Relaxed surfaces of CaInCu5 (Pnma)

Miller indices refer to the conventional cell with roughly a = 8.2 Å, b = 5.0 Å, c = 10.5 Å. A slab's termination, or an adsorbate's site, needn't be the most stable one. Unless it was free, the lattice is the bulk crystal's, which may come from another functional.

A (011) slab (8 Ca, 40 Cu and 8 In atoms), relaxed in r2SCAN:
56
Lattice="8.2721 0 0 0 11.5708 0 0 0 23.0208" pbc="T T F"
In 1.12 0.306 7.567
In 3.016 6.091 7.567
Ca 6.19 1.153 7.773
Ca 6.218 6.939 7.773
Cu 4.648 3.974 7.911
Cu 7.76 9.759 7.911
Cu 3.198 1.912 8.165
Cu 0.938 7.698 8.165
Cu 0.628 5.261 8.526
Cu 3.508 11.046 8.526
Cu 0.606 2.736 8.578
Cu 3.53 8.521 8.578
Cu 6.788 4.03 9.16
Cu 5.621 9.815 9.16
Cu 2.616 4.004 9.311
Cu 1.52 9.789 9.311
Cu 4.712 5.326 9.906
Cu 7.696 11.112 9.906
Cu 4.701 2.809 10.047
Cu 7.707 8.594 10.047
Cu 4.95 0.364 10.277
Cu 7.458 6.149 10.277
Ca 2.055 1.132 10.671
Cu 0.526 4.041 10.699
Ca 2.081 6.918 10.671
Cu 3.61 9.827 10.699
In 7.15 1.864 10.963
In 5.258 7.649 10.963
In 3.014 3.922 12.058
In 1.122 9.707 12.058
Cu 4.662 1.744 12.322
Ca 6.191 4.653 12.35
Cu 7.746 7.529 12.322
Ca 6.217 10.439 12.35
Cu 0.814 5.422 12.744
Cu 3.322 11.207 12.744
Cu 0.565 2.977 12.974
Cu 3.571 8.762 12.974
Cu 0.576 0.459 13.115
Cu 3.56 6.244 13.115
Cu 6.752 1.782 13.71
Cu 5.656 7.567 13.71
Cu 2.652 1.756 13.861
Cu 1.485 7.541 13.861
Cu 4.742 3.049 14.443
Cu 7.666 8.835 14.443
Cu 4.764 0.525 14.495
Cu 7.644 6.31 14.495
Cu 7.334 3.873 14.856
Cu 5.074 9.659 14.856
Cu 0.512 1.812 15.11
Cu 3.624 7.597 15.11
Ca 2.054 4.632 15.248
Ca 2.082 10.417 15.248
In 5.256 5.479 15.453
In 7.152 11.265 15.453

A (011) slab with CO2H added as an adsorbate (1 C, 8 Ca, 40 Cu, 1 H, 8 In and 2 O atoms), relaxed in r2SCAN with the first 30 atoms held:
60
Lattice="8.2721 0 0 0 11.5708 0 0 0 23.0208" pbc="T T F"
In 1.12 0.306 6.317
In 3.016 6.091 6.317
Ca 6.19 1.153 6.523
Ca 6.218 6.939 6.523
Cu 4.648 3.974 6.661
Cu 7.76 9.759 6.661
Cu 3.198 1.912 6.915
Cu 0.938 7.698 6.915
Cu 0.606 2.736 7.328
Cu 0.628 5.261 7.276
Cu 3.53 8.521 7.328
Cu 3.508 11.046 7.276
Cu 6.788 4.03 7.91
Cu 5.621 9.815 7.91
Cu 2.616 4.004 8.061
Cu 1.52 9.789 8.061
Cu 4.712 5.326 8.656
Cu 7.696 11.112 8.656
Cu 4.701 2.809 8.797
Cu 7.707 8.594 8.797
Cu 4.95 0.364 9.027
Cu 7.458 6.149 9.027
Ca 2.055 1.132 9.421
Cu 0.526 4.041 9.449
Ca 2.081 6.918 9.421
Cu 3.61 9.827 9.449
In 7.15 1.864 9.713
In 5.258 7.649 9.713
In 3.014 3.922 10.808
In 1.122 9.707 10.808
Cu 4.702 1.735 11.053
Ca 6.205 4.669 11.084
Cu 7.757 7.52 11.072
Ca 6.214 10.428 11.075
Cu 3.314 11.179 11.498
Cu 0.856 5.408 11.553
Cu 0.554 2.969 11.72
Cu 3.554 8.737 11.716
Cu 0.543 0.453 11.856
Cu 3.516 6.213 11.941
Cu 2.651 1.753 12.477
Cu 6.788 1.781 12.485
Cu 5.652 7.577 12.454
Cu 1.479 7.551 12.633
Cu 4.765 3.08 13.115
Cu 4.767 0.536 13.191
Cu 7.639 6.324 13.246
Cu 7.67 8.844 13.183
Cu 7.309 3.9 13.562
Cu 5.027 9.67 13.579
Cu 0.551 1.8 13.902
Cu 3.613 7.63 13.877
Ca 2.101 10.557 14.112
Ca 2.04 4.53 14.197
In 5.243 5.51 14.19
In 7.103 11.252 14.153
C 1.758 1.935 15.38
O 2.297 0.736 15.875
O 2.208 2.956 15.915
H 2.994 0.967 16.515

A (011) slab with CO2H added as an adsorbate (1 C, 8 Ca, 40 Cu, 1 H, 8 In and 2 O atoms), relaxed in r2SCAN with the first 30 atoms held:
60
Lattice="8.2721 0 0 0 11.5708 0 0 0 23.0208" pbc="T T F"
In 1.12 0.306 6.317
In 3.016 6.091 6.317
Ca 6.19 1.153 6.523
Ca 6.218 6.939 6.523
Cu 4.648 3.974 6.661
Cu 7.76 9.759 6.661
Cu 3.198 1.912 6.915
Cu 0.938 7.698 6.915
Cu 0.606 2.736 7.328
Cu 0.628 5.261 7.276
Cu 3.53 8.521 7.328
Cu 3.508 11.046 7.276
Cu 6.788 4.03 7.91
Cu 5.621 9.815 7.91
Cu 2.616 4.004 8.061
Cu 1.52 9.789 8.061
Cu 4.712 5.326 8.656
Cu 7.696 11.112 8.656
Cu 4.701 2.809 8.797
Cu 7.707 8.594 8.797
Cu 4.95 0.364 9.027
Cu 7.458 6.149 9.027
Ca 2.055 1.132 9.421
Cu 0.526 4.041 9.449
Ca 2.081 6.918 9.421
Cu 3.61 9.827 9.449
In 7.15 1.864 9.713
In 5.258 7.649 9.713
In 3.014 3.922 10.808
In 1.122 9.707 10.808
Cu 4.707 1.731 11.052
Ca 6.196 4.67 11.078
Cu 7.756 7.52 11.068
Ca 6.211 10.424 11.071
Cu 0.838 5.408 11.538
Cu 3.304 11.166 11.515
Cu 0.563 2.963 11.71
Cu 3.555 8.728 11.718
Cu 0.588 0.439 11.938
Cu 3.524 6.212 11.924
Cu 2.661 1.749 12.457
Cu 6.791 1.779 12.479
Cu 5.65 7.556 12.455
Cu 1.48 7.538 12.631
Cu 4.758 3.066 13.124
Cu 4.777 0.526 13.188
Cu 7.632 6.321 13.245
Cu 7.671 8.837 13.173
Cu 7.291 3.908 13.544
Cu 5.052 9.654 13.568
Cu 0.529 1.862 13.901
Cu 3.618 7.61 13.873
Ca 2.033 4.51 14.131
In 7.127 11.249 14.144
In 5.226 5.488 14.205
Ca 2.126 10.514 14.188
O 1.694 2.596 15.464
O 2.321 0.484 15.853
C 2.329 1.697 16.112
H 2.92 2.051 16.969
